Relaxed structures from a DFT study of a single Ir adatom on Ir(100)

They can include metastable forms and reference structures, such as a clean host or a free molecule. Learned potentials proposed many of the starting structures, and made any amorphous part.

A clean slab (Ir80), relaxed in r2SCAN+rVV10 with the first 32 atoms held:
80
Lattice="10.8442 0 0 0 10.8442 0 0 0 23.2" pbc="T T F"
Ir 0 0 2
Ir 2.711 0 2
Ir 5.422 0 2
Ir 8.133 0 2
Ir 0 2.711 2
Ir 2.711 2.711 2
Ir 5.422 2.711 2
Ir 8.133 2.711 2
Ir 0 5.422 2
Ir 2.711 5.422 2
Ir 5.422 5.422 2
Ir 8.133 5.422 2
Ir 0 8.133 2
Ir 2.711 8.133 2
Ir 5.422 8.133 2
Ir 8.133 8.133 2
Ir 1.355 1.355 3.917
Ir 4.067 1.355 3.917
Ir 6.778 1.355 3.917
Ir 9.489 1.355 3.917
Ir 1.355 4.067 3.917
Ir 4.067 4.067 3.917
Ir 6.778 4.067 3.917
Ir 9.489 4.067 3.917
Ir 1.355 6.778 3.917
Ir 4.067 6.778 3.917
Ir 6.778 6.778 3.917
Ir 9.489 6.778 3.917
Ir 1.355 9.489 3.917
Ir 4.067 9.489 3.917
Ir 6.778 9.489 3.917
Ir 9.489 9.489 3.917
Ir 0 0 5.83
Ir 2.711 0 5.83
Ir 5.422 0 5.83
Ir 8.133 0 5.83
Ir 0 2.711 5.83
Ir 2.711 2.711 5.83
Ir 5.422 2.711 5.83
Ir 8.133 2.711 5.83
Ir 0 5.422 5.83
Ir 2.711 5.422 5.83
Ir 5.422 5.422 5.83
Ir 8.133 5.422 5.83
Ir 0 8.133 5.83
Ir 2.711 8.133 5.83
Ir 5.422 8.133 5.83
Ir 8.133 8.133 5.83
Ir 1.355 1.355 7.776
Ir 4.067 1.355 7.776
Ir 6.778 1.355 7.776
Ir 9.489 1.355 7.776
Ir 1.355 4.067 7.776
Ir 4.067 4.067 7.776
Ir 6.778 4.067 7.776
Ir 9.489 4.067 7.776
Ir 1.355 6.778 7.776
Ir 4.067 6.778 7.776
Ir 6.778 6.778 7.776
Ir 9.489 6.778 7.776
Ir 1.355 9.489 7.776
Ir 4.067 9.489 7.776
Ir 6.778 9.489 7.776
Ir 9.489 9.489 7.776
Ir 0 0 9.582
Ir 2.711 0 9.582
Ir 5.422 0 9.582
Ir 8.133 0 9.582
Ir 0 2.711 9.582
Ir 2.711 2.711 9.582
Ir 5.422 2.711 9.582
Ir 8.133 2.711 9.582
Ir 0 5.422 9.582
Ir 2.711 5.422 9.582
Ir 5.422 5.422 9.582
Ir 8.133 5.422 9.582
Ir 0 8.133 9.582
Ir 2.711 8.133 9.582
Ir 5.422 8.133 9.582
Ir 8.133 8.133 9.582

A clean slab (Ir80), relaxed in PBEsol with the first 32 atoms held:
80
Lattice="10.834 0 0 0 10.834 0 0 0 23.1782" pbc="T T F"
Ir 0 0 1.998
Ir 2.708 0 1.998
Ir 5.417 0 1.998
Ir 8.125 0 1.998
Ir 0 2.708 1.998
Ir 2.708 2.708 1.998
Ir 5.417 2.708 1.998
Ir 8.125 2.708 1.998
Ir 0 5.417 1.998
Ir 2.708 5.417 1.998
Ir 5.417 5.417 1.998
Ir 8.125 5.417 1.998
Ir 0 8.125 1.998
Ir 2.708 8.125 1.998
Ir 5.417 8.125 1.998
Ir 8.125 8.125 1.998
Ir 1.354 1.354 3.913
Ir 4.063 1.354 3.913
Ir 6.771 1.354 3.913
Ir 9.48 1.354 3.913
Ir 1.354 4.063 3.913
Ir 4.063 4.063 3.913
Ir 6.771 4.063 3.913
Ir 9.48 4.063 3.913
Ir 1.354 6.771 3.913
Ir 4.063 6.771 3.913
Ir 6.771 6.771 3.913
Ir 9.48 6.771 3.913
Ir 1.354 9.48 3.913
Ir 4.063 9.48 3.913
Ir 6.771 9.48 3.913
Ir 9.48 9.48 3.913
Ir 0 0 5.823
Ir 2.708 0 5.823
Ir 5.417 0 5.823
Ir 8.125 0 5.823
Ir 0 2.708 5.823
Ir 2.708 2.708 5.823
Ir 5.417 2.708 5.823
Ir 8.125 2.708 5.823
Ir 0 5.417 5.823
Ir 2.708 5.417 5.823
Ir 5.417 5.417 5.823
Ir 8.125 5.417 5.823
Ir 0 8.125 5.823
Ir 2.708 8.125 5.823
Ir 5.417 8.125 5.823
Ir 8.125 8.125 5.823
Ir 1.354 1.354 7.765
Ir 4.063 1.354 7.765
Ir 6.771 1.354 7.765
Ir 9.48 1.354 7.765
Ir 1.354 4.063 7.765
Ir 4.063 4.063 7.765
Ir 6.771 4.063 7.765
Ir 9.48 4.063 7.765
Ir 1.354 6.771 7.765
Ir 4.063 6.771 7.765
Ir 6.771 6.771 7.765
Ir 9.48 6.771 7.765
Ir 1.354 9.48 7.765
Ir 4.063 9.48 7.765
Ir 6.771 9.48 7.765
Ir 9.48 9.48 7.765
Ir 0 0 9.569
Ir 2.708 0 9.569
Ir 5.417 0 9.569
Ir 8.125 0 9.569
Ir 0 2.708 9.569
Ir 2.708 2.708 9.569
Ir 5.417 2.708 9.569
Ir 8.125 2.708 9.569
Ir 0 5.417 9.569
Ir 2.708 5.417 9.569
Ir 5.417 5.417 9.569
Ir 8.125 5.417 9.569
Ir 0 8.125 9.569
Ir 2.708 8.125 9.569
Ir 5.417 8.125 9.569
Ir 8.125 8.125 9.569

A clean slab (Ir80), relaxed in RPBE with the first 32 atoms held:
80
Lattice="10.9924 0 0 0 10.9924 0 0 0 23.5171" pbc="T T F"
Ir 0 0 2.027
Ir 2.748 0 2.027
Ir 5.496 0 2.027
Ir 8.244 0 2.027
Ir 0 2.748 2.027
Ir 2.748 2.748 2.027
Ir 5.496 2.748 2.027
Ir 8.244 2.748 2.027
Ir 0 5.496 2.027
Ir 2.748 5.496 2.027
Ir 5.496 5.496 2.027
Ir 8.244 5.496 2.027
Ir 0 8.244 2.027
Ir 2.748 8.244 2.027
Ir 5.496 8.244 2.027
Ir 8.244 8.244 2.027
Ir 1.374 1.374 3.971
Ir 4.122 1.374 3.971
Ir 6.87 1.374 3.971
Ir 9.618 1.374 3.971
Ir 1.374 4.122 3.971
Ir 4.122 4.122 3.971
Ir 6.87 4.122 3.971
Ir 9.618 4.122 3.971
Ir 1.374 6.87 3.971
Ir 4.122 6.87 3.971
Ir 6.87 6.87 3.971
Ir 9.618 6.87 3.971
Ir 1.374 9.618 3.971
Ir 4.122 9.618 3.971
Ir 6.87 9.618 3.971
Ir 9.618 9.618 3.971
Ir 0 0 5.908
Ir 2.748 0 5.908
Ir 5.496 0 5.908
Ir 8.244 0 5.908
Ir 0 2.748 5.908
Ir 2.748 2.748 5.908
Ir 5.496 2.748 5.908
Ir 8.244 2.748 5.908
Ir 0 5.496 5.908
Ir 2.748 5.496 5.908
Ir 5.496 5.496 5.908
Ir 8.244 5.496 5.908
Ir 0 8.244 5.908
Ir 2.748 8.244 5.908
Ir 5.496 8.244 5.908
Ir 8.244 8.244 5.908
Ir 1.374 1.374 7.879
Ir 4.122 1.374 7.879
Ir 6.87 1.374 7.879
Ir 9.618 1.374 7.879
Ir 1.374 4.122 7.879
Ir 4.122 4.122 7.879
Ir 6.87 4.122 7.879
Ir 9.618 4.122 7.879
Ir 1.374 6.87 7.879
Ir 4.122 6.87 7.879
Ir 6.87 6.87 7.879
Ir 9.618 6.87 7.879
Ir 1.374 9.618 7.879
Ir 4.122 9.618 7.879
Ir 6.87 9.618 7.879
Ir 9.618 9.618 7.879
Ir 0 0 9.708
Ir 2.748 0 9.708
Ir 5.496 0 9.708
Ir 8.244 0 9.708
Ir 0 2.748 9.708
Ir 2.748 2.748 9.708
Ir 5.496 2.748 9.708
Ir 8.244 2.748 9.708
Ir 0 5.496 9.708
Ir 2.748 5.496 9.708
Ir 5.496 5.496 9.708
Ir 8.244 5.496 9.708
Ir 0 8.244 9.708
Ir 2.748 8.244 9.708
Ir 5.496 8.244 9.708
Ir 8.244 8.244 9.708
